Relaxed point defects in Zn2AlO2N (Cmc21)

Each is one defect in a periodic cell, named by the atoms that it adds and removes. Nearby atoms may have rearranged, and its site needn't be the most stable one. Unless it was free, the lattice is the bulk crystal's, which may come from another functional.

One interstitial N atom (Al12N13O24Zn24, charge -3), loosely relaxed in r2SCAN:
73
Lattice="-9.4628 0 0 -4.7314 8.2959 0 0 0 -10.3382" pbc="T T T"
Zn -6.125 3.74 -10.314
Al -4.676 6.407 -10.325
Zn -1.505 1.191 -10.14
O -10.728 4.708 -9.953
Zn -3.046 3.587 -9.891
O -6.094 1.806 -9.836
O -7.877 4.625 -9.845
O -12.668 7.308 -9.809
O -6.133 7.36 -9.794
N -9.172 1.99 -9.686
N -9.41 7.57 -9.643
N -4.627 4.73 -9.548
N -1.98 2.52 -8.605
Al -9.718 1.97 -7.864
Zn -6.288 1.798 -7.803
Zn -7.979 4.573 -7.813
Al -9.492 7.422 -7.81
Zn -6.262 7.372 -7.757
Zn -11.065 4.347 -7.735
Al -4.738 4.685 -7.696
Zn -12.722 7.367 -7.75
Zn -3.264 1.794 -7.521
O -8.024 1.01 -7.286
O -6.225 3.755 -7.252
O -10.953 6.49 -7.286
O -8.022 6.524 -7.253
N -4.792 0.79 -7.011
N -9.38 3.6 -6.97
N -4.777 6.371 -7.022
O -1.25 0.765 -6.893
O -3.405 3.92 -6.857
Zn -8.039 0.99 -5.306
Zn -11.019 6.435 -5.267
Al -4.772 0.858 -5.171
Al -9.446 3.666 -5.167
Zn -6.266 3.747 -5.231
Al -4.79 6.436 -5.196
Zn -7.941 6.508 -5.215
Zn -1.516 0.993 -4.997
Zn -3.269 3.744 -4.918
O -6.247 1.802 -4.716
O -12.76 7.32 -4.672
O -3.325 1.746 -4.578
O -10.909 4.556 -4.594
O -7.989 4.589 -4.604
O -6.235 7.306 -4.555
N -9.507 7.43 -4.533
N -9.419 2.004 -4.398
N -4.858 4.788 -4.411
Zn -6.334 1.831 -2.704
Al -9.529 7.338 -2.71
Al -9.448 1.868 -2.581
Zn -7.92 4.585 -2.591
Al -4.748 4.657 -2.596
Zn -12.699 7.291 -2.637
Zn -10.968 4.493 -2.502
Zn -6.231 7.344 -2.52
Zn -3.28 1.764 -2.392
O -3.271 3.759 -2.293
O -8.001 0.916 -2.096
O -1.429 0.956 -2.102
O -10.965 6.449 -2.107
O -8.03 6.527 -2.069
N -4.959 0.693 -2.042
O -6.19 3.731 -2.016
N -9.389 3.557 -1.879
N -4.73 6.319 -1.819
O -3.315 1.788 -0.344
Al -4.76 0.858 -0.223
Zn -7.821 0.924 -0.069
Zn -10.905 6.547 -0.052
Al -9.346 3.671 -0.045
Zn -7.895 6.571 -0.01

One interstitial N atom (Al12N13O24Zn24, charge +2, atomic moments summing to 0.7 μB), loosely relaxed in r2SCAN:
73
Lattice="-9.4628 0 0 -4.7314 8.2959 0 0 0 -10.3382" pbc="T T T"
Al -9.448 3.656 -10.332
O -6.166 1.731 -9.784
O -3.208 1.678 -9.789
O -10.949 4.527 -9.797
O -7.954 4.55 -9.792
O -12.707 7.31 -9.787
O -6.216 7.388 -9.803
N -9.408 1.972 -9.602
N -9.458 7.447 -9.597
N -4.544 3.98 -9.522
N -4.963 5.101 -9.407
Al -9.442 1.88 -7.76
Al -9.449 7.391 -7.763
Zn -6.232 1.771 -7.72
Zn -3.205 1.773 -7.742
Zn -10.963 4.56 -7.725
Zn -7.955 4.566 -7.726
Zn -12.648 7.333 -7.723
Zn -6.246 7.349 -7.738
Al -4.753 4.615 -7.305
O -7.983 0.964 -7.213
O -1.446 0.98 -7.213
O -3.244 3.725 -7.167
O -10.921 6.492 -7.206
O -7.971 6.495 -7.216
O -6.235 3.706 -7.138
N -4.717 0.784 -7.034
N -9.458 3.562 -7.027
N -4.72 6.382 -6.993
Al -4.709 0.853 -5.2
Zn -7.941 0.964 -5.177
Zn -1.469 0.972 -5.181
Al -9.447 3.641 -5.193
Zn -10.942 6.501 -5.171
Zn -7.937 6.504 -5.177
Zn -6.289 3.688 -5.058
Zn -3.151 3.689 -5.08
Al -4.712 6.453 -5.144
O -6.175 1.759 -4.632
O -3.243 1.759 -4.642
O -10.9 4.559 -4.628
O -8 4.564 -4.614
O -12.699 7.321 -4.608
O -6.184 7.329 -4.618
N -4.717 4.719 -4.495
N -9.433 1.968 -4.434
N -9.438 7.484 -4.429
Zn -6.212 1.717 -2.632
Zn -3.198 1.716 -2.642
Al -9.435 1.877 -2.604
Zn -10.904 4.578 -2.619
Zn -7.979 4.584 -2.609
Al -4.709 4.63 -2.643
Zn -12.644 7.321 -2.6
Zn -6.252 7.324 -2.611
Al -9.444 7.398 -2.599
O -6.174 3.723 -2.078
O -3.233 3.717 -2.121
O -7.975 0.96 -2.029
O -1.433 0.964 -2.043
O -10.914 6.494 -2.036
O -7.976 6.494 -2.034
N -4.72 6.307 -1.874
N -4.706 0.786 -1.846
N -9.44 3.555 -1.827
Zn -6.587 3.43 -0.221
Zn -2.896 3.437 -0.235
Al -4.745 6.7 -0.125
Al -4.695 0.817 -0.013
Zn -7.933 0.944 -0.001
Zn -1.447 0.993 -0.016
Zn -10.945 6.475 -0.016
Zn -7.944 6.506 -0.01

One interstitial N atom (Al12N13O24Zn24, charge -2, atomic moments summing to 0.8 μB), loosely relaxed in r2SCAN:
73
Lattice="-9.4628 0 0 -4.7314 8.2959 0 0 0 -10.3382" pbc="T T T"
Zn -1.472 1.065 -10.288
Zn -6.134 3.735 -10.32
Al -4.685 6.399 -10.33
Zn -3.057 3.628 -10.024
O -10.734 4.748 -9.937
O -6.127 1.795 -9.826
O -7.893 4.582 -9.829
O -12.693 7.323 -9.802
O -6.151 7.333 -9.792
N -9.295 1.971 -9.683
N -4.635 4.721 -9.556
N -9.42 7.554 -9.636
N -1.992 2.636 -8.613
Zn -6.294 1.794 -7.778
Al -9.722 1.975 -7.843
Zn -11.011 4.492 -7.794
Zn -7.961 4.555 -7.79
Al -9.483 7.42 -7.806
Al -4.722 4.664 -7.709
Zn -6.258 7.335 -7.745
Zn -12.734 7.379 -7.749
Zn -3.249 1.758 -7.572
O -8.059 1.026 -7.284
O -10.959 6.516 -7.275
O -6.207 3.748 -7.225
O -8.023 6.507 -7.247
N -4.78 0.795 -7.015
N -9.419 3.613 -6.983
N -4.76 6.348 -7.012
O -1.352 0.795 -6.949
O -3.339 3.869 -6.943
Zn -8.021 0.991 -5.287
Al -4.757 0.868 -5.168
Al -9.453 3.667 -5.171
Zn -6.241 3.751 -5.193
Al -4.761 6.417 -5.183
Zn -11.006 6.456 -5.247
Zn -7.939 6.498 -5.209
Zn -1.512 0.972 -5.018
Zn -3.239 3.726 -4.991
O -6.238 1.8 -4.704
O -12.747 7.328 -4.667
O -3.309 1.756 -4.566
O -10.913 4.561 -4.59
O -7.983 4.575 -4.61
O -6.218 7.291 -4.572
N -9.488 7.443 -4.524
N -9.431 1.997 -4.415
N -4.788 4.762 -4.397
Zn -6.325 1.832 -2.685
Al -9.516 7.358 -2.701
Al -9.448 1.874 -2.597
Zn -7.925 4.579 -2.588
Al -4.725 4.65 -2.572
Zn -12.706 7.313 -2.63
Zn -10.975 4.515 -2.517
Zn -6.241 7.321 -2.543
Zn -3.274 1.777 -2.381
O -8.004 0.939 -2.073
O -1.424 0.947 -2.098
O -3.263 3.764 -2.117
O -10.965 6.473 -2.116
O -8.031 6.522 -2.064
N -4.931 0.718 -2.017
O -6.189 3.737 -2.019
N -9.408 3.558 -1.877
N -4.731 6.327 -1.824
Al -4.764 0.849 -0.193
O -3.263 1.716 -0.244
Zn -10.93 6.584 -0.079
Zn -7.863 0.942 -0.045
Al -9.379 3.681 -0.046
Zn -7.92 6.534 -0.006

One interstitial Zn atom (Al12N12O24Zn25, charge +2), loosely relaxed in r2SCAN:
73
Lattice="-9.4628 0 0 -4.7314 8.2959 0 0 0 -10.3382" pbc="T T T"
Al -4.729 0.848 -10.316
Zn -7.95 1.028 -10.32
Zn -7.99 6.462 -10.325
Al -4.804 6.478 -10.283
Zn -10.959 6.644 -10.242
O -6.169 1.801 -9.784
O -7.987 4.529 -9.804
O -10.996 4.576 -9.832
O -6.256 7.308 -9.773
O -12.765 7.353 -9.788
O -3.236 1.595 -9.65
N -9.49 1.976 -9.596
N -4.641 4.731 -9.622
N -9.438 7.484 -9.538
Zn -3.16 3.437 -9.413
Al -9.462 1.87 -7.762
Zn -7.964 4.562 -7.765
Zn -6.245 1.79 -7.743
Al -4.77 4.68 -7.721
Zn -6.295 7.321 -7.719
Zn -12.705 7.368 -7.729
Al -9.48 7.392 -7.71
Zn -10.927 4.617 -7.587
Zn -3.209 1.6 -7.53
O -3.272 3.701 -7.299
O -1.43 0.945 -7.15
O -7.995 0.984 -7.205
O -6.211 3.741 -7.247
O -10.972 6.517 -7.186
O -8.018 6.488 -7.164
N -9.448 3.549 -7.033
N -4.751 6.361 -7.046
N -4.808 0.759 -6.947
Zn -7.963 0.965 -5.166
Al -9.446 3.611 -5.202
Zn -6.298 3.685 -5.203
Al -4.759 6.411 -5.214
Al -4.77 0.841 -5.115
Zn -1.495 0.926 -5.098
Zn -3.241 3.672 -5.122
Zn -10.997 6.515 -5.144
Zn -7.977 6.471 -5.118
O -10.94 4.535 -4.736
O -3.276 1.742 -4.621
O -6.219 1.773 -4.586
O -8.013 4.528 -4.609
O -12.762 7.304 -4.624
O -6.205 7.281 -4.575
N -4.781 4.708 -4.547
N -9.463 1.954 -4.417
N -9.489 7.453 -4.375
Zn -10.85 4.503 -2.777
Al -4.81 4.575 -2.745
Zn -6.236 1.749 -2.558
Zn -3.21 1.725 -2.563
Al -9.457 1.853 -2.587
Zn -7.957 4.522 -2.576
Zn -6.224 7.264 -2.552
Zn -12.701 7.36 -2.625
Al -9.467 7.362 -2.547
O -3.258 3.719 -2.303
O -7.998 0.948 -2.014
O -1.445 0.907 -2.03
O -6.203 3.706 -2.045
O -10.972 6.433 -1.98
O -7.981 6.463 -2.013
N -4.727 0.758 -1.81
N -9.477 3.539 -1.847
N -4.642 6.21 -1.802
Zn -3.101 4.985 -0.87
Zn -1.48 0.94 -0.011
Al -9.475 3.648 -0.018
Zn -6.208 3.73 -0.016

One interstitial Zn atom (Al12N12O24Zn25, charge +1, atomic moments summing to 0.6 μB), relaxed in r2SCAN:
73
Lattice="-9.4628 0 0 -4.7314 8.2959 0 0 0 -10.3382" pbc="T T T"
Al -4.731 0.843 -10.321
Zn -7.948 1.016 -10.319
Zn -7.996 6.464 -10.328
Al -4.802 6.468 -10.281
Zn -10.972 6.618 -10.266
O -6.168 1.798 -9.786
O -7.984 4.528 -9.802
O -10.953 4.563 -9.769
O -6.259 7.307 -9.777
O -12.78 7.362 -9.773
O -3.241 1.595 -9.654
N -9.483 1.968 -9.59
N -4.666 4.728 -9.605
N -9.456 7.479 -9.546
Zn -3.162 3.449 -9.426
Al -9.459 1.869 -7.758
Zn -7.965 4.561 -7.768
Zn -6.25 1.788 -7.748
Al -4.779 4.678 -7.714
Zn -6.294 7.321 -7.731
Zn -12.705 7.358 -7.731
Al -9.487 7.39 -7.717
Zn -10.92 4.609 -7.604
Zn -3.209 1.61 -7.535
O -3.283 3.701 -7.285
O -1.429 0.945 -7.152
O -7.995 0.979 -7.195
O -6.217 3.735 -7.234
O -10.968 6.515 -7.173
O -8.021 6.489 -7.168
N -4.807 0.759 -6.956
N -9.44 3.543 -7.019
N -4.756 6.36 -7.038
Zn -7.964 0.962 -5.161
Al -9.448 3.612 -5.193
Zn -6.305 3.684 -5.198
Al -4.761 6.417 -5.209
Al -4.766 0.847 -5.127
Zn -1.495 0.933 -5.103
Zn -3.241 3.688 -5.127
Zn -10.993 6.517 -5.135
Zn -7.971 6.473 -5.123
O -10.936 4.538 -4.722
O -3.275 1.75 -4.634
O -6.217 1.771 -4.589
O -8.016 4.531 -4.605
O -12.763 7.304 -4.619
O -6.207 7.291 -4.581
N -4.791 4.715 -4.547
N -9.462 1.955 -4.41
N -9.476 7.465 -4.387
Zn -10.852 4.513 -2.755
Al -4.817 4.577 -2.746
Zn -6.238 1.747 -2.559
Zn -3.206 1.729 -2.568
Al -9.457 1.853 -2.582
Zn -7.958 4.529 -2.572
Zn -12.695 7.348 -2.611
Zn -6.222 7.265 -2.552
Al -9.454 7.378 -2.561
O -3.271 3.708 -2.332
O -7.999 0.946 -2.016
O -1.444 0.911 -2.031
O -6.206 3.701 -2.05
O -10.946 6.461 -2.025
O -7.981 6.468 -2.018
N -4.722 0.765 -1.814
N -9.471 3.537 -1.839
N -4.653 6.206 -1.801
Zn -3.079 4.972 -0.886
Zn -1.483 0.943 -0.008
Al -9.467 3.639 -0.007
Zn -6.21 3.726 -0.018

One interstitial Al atom (Al13N12O24Zn24, charge +3), loosely relaxed in r2SCAN:
73
Lattice="-9.4628 0 0 -4.7314 8.2959 0 0 0 -10.3382" pbc="T T T"
Al -4.714 0.913 -10.314
Zn -1.499 0.932 -10.331
Zn -7.96 1.013 -10.316
Al -4.802 6.441 -10.29
Zn -10.936 6.739 -10.199
O -11.133 4.45 -9.872
O -6.189 1.799 -9.779
O -8.028 4.529 -9.802
O -12.76 7.317 -9.789
O -6.249 7.295 -9.776
O -3.262 1.849 -9.716
N -4.616 4.676 -9.654
N -9.501 1.957 -9.591
N -9.384 7.542 -9.531
Al -3.162 3.563 -9.377
Al -9.46 1.85 -7.762
Zn -7.968 4.557 -7.765
Zn -6.252 1.777 -7.743
Al -4.803 4.675 -7.737
Zn -6.3 7.309 -7.721
Zn -12.714 7.362 -7.724
Al -9.459 7.405 -7.701
O -3.24 3.684 -7.557
Zn -3.2 1.607 -7.472
Zn -10.902 4.634 -7.449
O -1.434 0.932 -7.155
O -7.994 0.969 -7.203
O -6.215 3.727 -7.247
O -10.963 6.531 -7.2
O -8.017 6.477 -7.161
N -4.751 6.341 -7.056
N -9.437 3.524 -7.028
N -4.802 0.77 -6.939
Zn -7.964 0.96 -5.166
Al -9.428 3.586 -5.2
Zn -6.307 3.667 -5.202
Al -4.765 6.396 -5.223
Al -4.773 0.836 -5.103
Zn -1.486 0.906 -5.096
Zn -10.997 6.533 -5.141
Zn -7.977 6.465 -5.116
Zn -3.235 3.648 -4.896
O -10.936 4.529 -4.765
O -3.268 1.721 -4.602
O -6.223 1.763 -4.578
O -8.014 4.521 -4.608
O -12.766 7.29 -4.642
O -6.204 7.268 -4.579
N -4.796 4.697 -4.543
N -9.467 1.939 -4.406
N -9.489 7.446 -4.366
Zn -10.794 4.474 -2.815
Al -4.833 4.569 -2.729
Zn -12.722 7.388 -2.66
Zn -6.239 1.744 -2.553
Al -9.457 1.84 -2.576
Zn -7.957 4.519 -2.578
Zn -6.229 7.265 -2.557
Zn -3.2 1.71 -2.522
Al -9.463 7.363 -2.539
O -3.253 3.723 -2.333
O -7.997 0.941 -2.005
O -1.442 0.897 -2.007
O -6.217 3.698 -2.037
O -10.973 6.425 -1.954
O -7.98 6.457 -2.016
N -4.73 0.756 -1.799
N -9.47 3.528 -1.84
N -4.638 6.212 -1.811
Zn -2.978 5.142 -1.039
Al -9.502 3.622 -0.015
Zn -6.24 3.718 -0.018
Zn -7.989 6.459 0

O in place of one Zn atom (Al12N12O25Zn23, charge +2), loosely relaxed in r2SCAN:
72
Lattice="-9.4628 0 0 -4.7314 8.2959 0 0 0 -10.3382" pbc="T T T"
Al -4.75 0.886 -10.317
Zn -11.009 6.592 -10.304
N -9.102 1.846 -10.115
O -3.207 1.778 -9.804
O -10.914 4.492 -9.839
O -7.979 4.545 -9.838
O -6.166 7.361 -9.802
O -6.105 1.869 -9.69
O -12.735 7.198 -9.701
N -4.737 4.727 -9.594
N -9.436 7.486 -9.597
Zn -10.993 4.569 -7.787
Zn -7.917 4.566 -7.764
Al -4.728 4.642 -7.759
Al -9.454 7.403 -7.761
Zn -6.256 1.784 -7.727
Zn -3.213 1.798 -7.745
Zn -12.686 7.339 -7.735
Zn -6.223 7.324 -7.741
O -1.471 0.96 -7.192
O -6.198 3.742 -7.207
O -3.254 3.733 -7.221
O -10.916 6.494 -7.211
O -7.979 6.501 -7.219
O -7.958 0.945 -7.099
N -9.458 3.629 -7.063
N -4.716 0.794 -7.023
N -4.732 6.325 -7.017
Al -9.444 1.836 -6.852
Al -4.738 0.891 -5.189
Zn -6.222 3.743 -5.188
Al -9.477 3.787 -5.213
Zn -3.23 3.757 -5.189
Al -4.722 6.386 -5.186
Zn -10.966 6.528 -5.187
Zn -7.969 6.51 -5.188
Zn -1.692 0.856 -5.096
Zn -7.812 0.875 -4.926
N -9.518 1.957 -4.755
O -6.152 1.832 -4.616
O -3.296 1.82 -4.61
O -10.94 4.586 -4.609
O -7.994 4.566 -4.62
O -12.723 7.253 -4.605
O -6.199 7.281 -4.616
N -4.73 4.721 -4.427
N -9.456 7.51 -4.424
Al -9.488 1.867 -2.846
Zn -3.298 1.835 -2.6
Zn -11.03 4.599 -2.601
Zn -7.892 4.559 -2.619
Al -4.729 4.646 -2.599
Zn -6.233 7.256 -2.608
Al -9.46 7.41 -2.585
O -8.006 0.984 -2.498
Zn -6.223 1.79 -2.543
Zn -12.681 7.311 -2.54
O -1.454 0.988 -2.156
N -9.465 3.513 -1.969
O -6.191 3.736 -2.033
O -3.261 3.743 -2.033
O -10.911 6.493 -2.003
O -7.996 6.479 -2.031
N -4.723 0.789 -1.814
N -4.731 6.321 -1.837
Zn -1.755 0.792 -0.233
Al -9.439 3.903 -0.203
O -8.177 1.188 -0.056
Zn -6.2 3.701 -0.016
Zn -3.247 3.737 -0.004
Al -4.718 6.401 -0.008
Zn -7.94 6.52 -0.001

O in place of one Zn atom (Al12N12O25Zn23, charge -2), loosely relaxed in r2SCAN:
72
Lattice="-9.4628 0 0 -4.7314 8.2959 0 0 0 -10.3382" pbc="T T T"
Al -9.432 3.623 -10.321
Zn -6.272 3.694 -10.309
Zn -3.159 3.721 -10.293
Zn -11.011 6.615 -10.327
O -3.241 1.764 -9.836
O -7.998 4.645 -9.82
O -10.891 4.668 -9.847
O -6.19 7.244 -9.803
O -6.021 1.884 -9.741
O -12.744 7.207 -9.748
N -4.722 4.683 -9.618
N -9.44 7.522 -9.607
N -10.125 2.115 -9.502
O -8.544 2.134 -9.497
Zn -6.29 1.729 -7.833
Zn -3.174 1.752 -7.809
Al -9.425 1.885 -7.805
Zn -7.931 4.546 -7.789
Zn -10.942 4.559 -7.822
Al -4.719 4.606 -7.79
Zn -12.701 7.332 -7.807
Zn -6.21 7.312 -7.754
Al -9.452 7.419 -7.776
O -1.433 0.93 -7.162
O -6.191 3.721 -7.206
O -3.235 3.714 -7.229
O -10.911 6.506 -7.21
O -7.984 6.504 -7.217
O -8.016 0.934 -7.136
N -4.716 0.805 -7.032
N -9.445 3.58 -7.028
N -4.721 6.283 -7.025
Al -4.729 0.883 -5.204
Zn -1.492 0.952 -5.175
Al -9.459 3.656 -5.204
Zn -6.22 3.701 -5.184
Zn -3.191 3.722 -5.189
Al -4.709 6.376 -5.197
Zn -10.97 6.514 -5.183
Zn -7.947 6.483 -5.186
Zn -7.964 0.96 -5.109
O -6.181 1.779 -4.629
O -3.26 1.78 -4.635
O -7.984 4.544 -4.624
O -10.913 4.569 -4.622
O -12.727 7.284 -4.629
O -6.18 7.284 -4.648
N -9.492 1.994 -4.452
N -9.443 7.495 -4.452
N -4.709 4.697 -4.438
Zn -3.221 1.791 -2.599
Al -9.438 1.855 -2.616
Zn -7.948 4.523 -2.572
Al -4.713 4.612 -2.598
Zn -6.217 7.263 -2.622
Al -9.453 7.407 -2.616
Zn -6.272 1.756 -2.499
Zn -10.941 4.555 -2.55
Zn -12.689 7.336 -2.521
O -7.989 0.939 -2.274
O -1.462 0.919 -2.124
O -6.187 3.727 -2.052
O -10.908 6.501 -2.064
O -7.99 6.487 -2.073
O -3.239 3.72 -2.044
N -4.705 0.783 -1.864
N -4.728 6.287 -1.855
N -9.448 3.524 -1.833
Zn -1.573 0.796 -0.138
Al -4.735 0.904 -0.019
Al -4.696 6.366 -0.007
Zn -7.976 6.517 -0.02

O in place of one Zn atom (Al12N12O25Zn23, charge +1, atomic moments summing to 0.8 μB), loosely relaxed in r2SCAN:
72
Lattice="-9.4628 0 0 -4.7314 8.2959 0 0 0 -10.3382" pbc="T T T"
Al -4.729 0.891 -10.311
Zn -6.196 3.676 -10.337
Zn -3.245 3.738 -10.325
Al -4.692 6.393 -10.331
Zn -7.92 6.511 -10.336
Zn -10.997 6.602 -10.295
N -9.325 1.878 -10.139
O -7.978 4.54 -9.853
O -3.176 1.774 -9.808
O -10.905 4.503 -9.848
O -6.157 7.343 -9.803
O -6.047 1.87 -9.692
O -12.712 7.171 -9.696
N -4.742 4.718 -9.594
N -9.411 7.485 -9.597
Zn -6.243 1.767 -7.755
Zn -3.22 1.794 -7.755
Zn -10.992 4.579 -7.808
Zn -7.909 4.553 -7.789
Al -4.731 4.641 -7.765
Al -9.441 7.405 -7.762
Zn -12.685 7.335 -7.75
Zn -6.213 7.316 -7.747
O -1.466 0.959 -7.197
O -6.196 3.739 -7.198
O -3.25 3.734 -7.222
O -10.903 6.495 -7.206
O -7.972 6.49 -7.218
O -7.957 0.947 -7.091
N -9.459 3.635 -7.072
N -4.704 0.786 -7.01
N -4.728 6.318 -7.007
Al -9.441 1.84 -6.856
Al -4.732 0.888 -5.184
Zn -6.217 3.735 -5.185
Al -9.48 3.79 -5.223
Zn -3.232 3.756 -5.19
Al -4.72 6.383 -5.182
Zn -10.966 6.535 -5.188
Zn -7.966 6.508 -5.192
Zn -1.69 0.854 -5.099
Zn -7.81 0.878 -4.927
N -9.522 1.964 -4.766
O -6.144 1.827 -4.603
O -3.291 1.82 -4.606
O -10.943 4.591 -4.621
O -7.994 4.564 -4.625
O -12.723 7.253 -4.595
O -6.197 7.279 -4.613
N -4.729 4.719 -4.418
N -9.45 7.506 -4.419
Al -9.494 1.88 -2.852
Zn -3.279 1.83 -2.585
Zn -11.033 4.609 -2.599
Zn -7.901 4.559 -2.612
Al -4.731 4.646 -2.589
Zn -6.232 7.265 -2.592
Al -9.458 7.412 -2.581
O -8.01 0.996 -2.523
Zn -6.225 1.787 -2.507
Zn -12.685 7.327 -2.513
O -1.455 0.983 -2.178
N -9.483 3.528 -1.986
O -6.196 3.74 -2.036
O -3.264 3.742 -2.028
O -10.914 6.504 -2.009
O -7.995 6.48 -2.036
N -4.712 0.788 -1.813
N -4.73 6.321 -1.83
Zn -1.674 0.819 -0.197
Al -9.438 3.863 -0.197
O -8.363 1.229 -0.087

O in place of one Zn atom (Al12N12O25Zn23, charge -1, atomic moments summing to 0.8 μB), loosely relaxed in r2SCAN:
72
Lattice="-9.4628 0 0 -4.7314 8.2959 0 0 0 -10.3382" pbc="T T T"
Zn -6.227 3.702 -10.331
Zn -3.201 3.728 -10.309
Zn -10.98 6.572 -10.321
O -8.399 2.137 -9.851
O -3.163 1.763 -9.807
O -10.869 4.535 -9.836
O -7.982 4.628 -9.817
O -6.157 7.322 -9.801
O -5.925 1.911 -9.725
O -12.701 7.203 -9.75
N -4.721 4.722 -9.61
N -9.419 7.5 -9.604
N -9.697 1.926 -9.437
Zn -6.296 1.753 -7.836
Zn -3.273 1.778 -7.772
Zn -7.947 4.541 -7.776
Zn -10.981 4.566 -7.806
Al -4.743 4.631 -7.783
Zn -12.703 7.323 -7.807
Al -9.467 7.407 -7.774
Zn -6.244 7.299 -7.749
Al -9.506 1.826 -7.568
O -8.021 0.946 -7.154
O -6.21 3.734 -7.207
O -3.265 3.725 -7.226
O -10.925 6.489 -7.219
O -8.004 6.487 -7.213
O -1.532 0.933 -7.149
N -4.765 0.785 -7.018
N -9.479 3.576 -7.04
N -4.739 6.309 -7.021
Al -4.755 0.876 -5.19
Al -9.484 3.663 -5.202
Zn -6.235 3.703 -5.181
Zn -3.229 3.73 -5.184
Al -4.73 6.388 -5.19
Zn -10.983 6.514 -5.186
Zn -7.969 6.481 -5.181
Zn -7.942 0.943 -5.074
Zn -1.559 0.93 -5.122
O -6.193 1.787 -4.62
O -3.292 1.788 -4.626
O -8.007 4.538 -4.634
O -10.942 4.566 -4.64
O -12.736 7.28 -4.629
O -6.205 7.284 -4.626
N -9.514 1.975 -4.507
N -4.736 4.71 -4.436
N -9.462 7.488 -4.441
Al -9.439 1.86 -2.667
Zn -3.233 1.8 -2.597
Zn -7.945 4.531 -2.59
Zn -10.986 4.565 -2.583
Al -4.731 4.627 -2.598
Zn -6.226 7.28 -2.593
Al -9.456 7.4 -2.605
Zn -6.258 1.752 -2.49
Zn -12.683 7.339 -2.52
O -7.99 0.951 -2.317
O -1.45 0.953 -2.097
O -6.198 3.73 -2.051
O -7.99 6.481 -2.061
O -3.262 3.725 -2.039
O -10.909 6.491 -2.041
N -4.692 0.776 -1.851
N -9.48 3.533 -1.895
N -4.728 6.303 -1.851
Zn -1.534 0.885 -0.126
Al -9.391 3.675 -0.085
Al -4.681 0.89 -0.01
Al -4.678 6.401 -0.009
Zn -7.93 6.527 -0.015

O in place of one Al atom (Al11N12O25Zn24, charge +1, atomic moments summing to 1.7 μB), loosely relaxed in r2SCAN:
72
Lattice="-9.4628 0 0 -4.7314 8.2959 0 0 0 -10.3382" pbc="T T T"
Zn -7.95 1.013 -10.225
Zn -1.508 1.016 -10.225
O -6.191 1.846 -9.806
O -3.271 1.841 -9.801
O -10.956 4.638 -9.846
O -7.965 4.635 -9.841
O -12.751 7.383 -9.784
O -6.172 7.386 -9.79
N -4.724 4.767 -9.606
N -9.46 7.533 -9.596
N -9.459 2.211 -9.416
O -9.458 2.224 -8.001
Zn -6.192 1.837 -7.78
Zn -3.282 1.84 -7.775
Zn -11.061 4.581 -7.845
Zn -7.864 4.579 -7.839
Al -4.73 4.669 -7.775
Al -9.462 7.359 -7.769
Zn -12.682 7.313 -7.719
Zn -6.243 7.317 -7.724
N -9.469 3.456 -7.312
O -6.186 3.738 -7.223
O -3.272 3.74 -7.226
O -10.893 6.414 -7.216
O -8.03 6.414 -7.219
O -7.562 0.768 -7.086
O -1.906 0.769 -7.087
N -4.736 0.77 -6.992
N -4.734 6.33 -7.013
Al -9.462 3.496 -5.279
Zn -7.93 0.913 -5.203
Zn -1.527 0.915 -5.206
Zn -6.223 3.691 -5.16
Zn -3.232 3.689 -5.16
Al -4.729 6.393 -5.17
Zn -10.973 6.462 -5.178
Zn -7.944 6.461 -5.179
Al -4.732 0.853 -5.122
O -10.886 4.464 -4.756
O -8.035 4.461 -4.752
O -6.187 1.772 -4.585
O -3.274 1.768 -4.585
O -12.717 7.262 -4.589
O -6.204 7.266 -4.595
N -9.46 1.872 -4.455
N -4.726 4.703 -4.451
N -9.458 7.446 -4.445
Zn -6.253 1.783 -2.562
Zn -3.216 1.782 -2.563
Al -9.463 1.857 -2.599
Zn -10.969 4.544 -2.649
Zn -7.958 4.545 -2.649
Al -4.731 4.649 -2.618
Zn -12.694 7.334 -2.57
Zn -6.238 7.337 -2.572
Al -9.463 7.391 -2.611
O -6.207 3.745 -2.065
O -3.256 3.742 -2.069
O -10.931 6.482 -2.054
O -7.997 6.48 -2.056
N -4.736 0.779 -1.856
O -8.019 0.989 -1.935
O -1.447 0.993 -1.933
N -9.464 3.55 -1.859
N -4.736 6.326 -1.85
Al -9.461 3.844 -0.06
Zn -3.241 3.782 -0.051
Al -4.732 0.906 -0.03
Zn -6.211 3.789 -0.05
Al -4.731 6.447 -0.02
Zn -10.994 6.594 -0.025
Zn -7.928 6.592 -0.024
